Relaxed structures from a DFT study of gaseous AlCl(NH2); name: amidochloroaluminium

They can include metastable forms and fragments. An ion may have rearranged or come apart. Learned potentials proposed many of the starting structures.

The neutral form of AlCl(NH2) (1 Al, 1 Cl, 2 H and 1 N atoms, doublet), relaxed in ωB97X-D3(BJ):
5
pbc="F F F"
Al 0.994 -0.232 -0.567
Cl 0.148 -1.441 -2.081
N -0.133 0.42 0.628
H -1.127 0.245 0.614
H 0.118 1.007 1.407

The cation of AlCl(NH2) (1 Al, 1 Cl, 2 H and 1 N atoms, charge +1, singlet), relaxed in ωB97X-D3(BJ):
5
pbc="F F F"
Al 0.167 -0.444 -0.711
Cl 0.559 -1.482 -2.374
N -0.167 0.443 0.71
H -1.091 0.58 1.099
H 0.533 0.904 1.277

The anion of AlCl(NH2) (1 Al, 1 Cl, 2 H and 1 N atoms, charge -1, singlet), relaxed in ωB97X-D3(BJ):
5
pbc="F F F"
Al 1.198 -0.472 -0.47
Cl -0.354 -1.171 -2.037
N -0.03 0.371 0.61
H -1.024 0.423 0.432
H 0.211 0.85 1.465
